Relaxed structures from a DFT study of gaseous GaMe2(NiPr2); name: (diisopropylamido)dimethylgallium

They can include metastable forms and fragments. An ion may have rearranged or come apart. Learned potentials proposed many of the starting structures.

The neutral form of GaMe2(NiPr2) (8 C, 1 Ga, 20 H and 1 N atoms, singlet), relaxed in ωB97X-D3(BJ):
30
pbc="F F F"
Ga -0.792 0.845 1.266
C -1.62 -0.161 2.745
H -2.382 -0.865 2.372
H -2.106 0.516 3.464
H -0.87 -0.755 3.292
C -0.874 2.809 1.166
H -0.911 3.244 2.177
H -0.03 3.259 0.624
H -1.799 3.112 0.647
C -0.263 1.232 -2.05
C 0.693 0.383 -1.205
C 1.959 1.163 -0.832
N 0.025 -0.169 -0.024
C 0.026 -1.629 0.1
C -0.778 -2.313 -1.013
C 1.439 -2.216 0.213
H -1.143 0.639 -2.342
H 0.23 1.601 -2.964
H -0.615 2.108 -1.483
H 1.011 -0.461 -1.839
H 2.652 0.523 -0.266
H 2.481 1.537 -1.728
H 1.708 2.03 -0.201
H -0.488 -1.856 1.048
H -1.807 -1.921 -1.038
H -0.327 -2.145 -2.004
H -0.826 -3.403 -0.852
H 1.398 -3.304 0.385
H 1.983 -1.753 1.05
H 2.024 -2.05 -0.707

The cation of GaMe2(NiPr2) (8 C, 1 Ga, 20 H and 1 N atoms, charge +1, doublet), relaxed in ωB97X-D3(BJ):
30
pbc="F F F"
Ga -0.97 -0.449 -1.177
C -2.793 -0.542 -0.525
H -3.233 0.469 -0.502
H -3.414 -1.164 -1.184
H -2.831 -0.95 0.495
C 0.053 -0.726 -2.798
H 0.856 0.018 -2.898
H -0.596 -0.674 -3.685
H 0.518 -1.725 -2.779
C 2.479 -0.831 0.226
C 1.121 -0.849 0.954
C 0.461 -2.225 0.918
N 0.253 0.116 0.308
C 0.281 1.498 0.747
C -0.715 1.649 1.913
C -0.061 2.408 -0.431
H 2.367 -1.151 -0.821
H 3.163 -1.527 0.731
H 2.933 0.17 0.243
H 1.279 -0.526 1.998
H -0.506 -2.224 1.444
H 1.106 -2.975 1.397
H 0.308 -2.564 -0.123
H 1.295 1.72 1.121
H -0.466 0.976 2.746
H -0.673 2.684 2.284
H -1.742 1.439 1.581
H -1.081 2.204 -0.807
H 0.658 2.29 -1.256
H -0.051 3.462 -0.12

The anion of GaMe2(NiPr2) (8 C, 1 Ga, 20 H and 1 N atoms, charge -1, doublet), relaxed in ωB97X-D3(BJ):
30
pbc="F F F"
Ga -0.243 0.846 1.629
C -1.713 -0.117 2.652
H -2.557 -0.346 1.971
H -2.091 0.543 3.454
H -1.387 -1.059 3.124
C -0.812 2.757 1.225
H -1.003 3.28 2.178
H -0.062 3.343 0.667
H -1.754 2.761 0.643
C -0.308 1.234 -2.004
C 0.676 0.372 -1.196
C 1.961 1.162 -0.896
N 0.046 -0.168 -0.003
C 0.087 -1.613 0.13
C -0.766 -2.332 -0.933
C 1.509 -2.206 0.179
H -1.196 0.639 -2.272
H 0.152 1.623 -2.931
H -0.648 2.089 -1.4
H 0.972 -0.463 -1.86
H 2.687 0.528 -0.363
H 2.432 1.542 -1.821
H 1.738 2.02 -0.242
H -0.377 -1.842 1.104
H -1.799 -1.952 -0.898
H -0.375 -2.157 -1.95
H -0.784 -3.424 -0.767
H 1.487 -3.294 0.371
H 2.084 -1.719 0.982
H 2.047 -2.049 -0.772
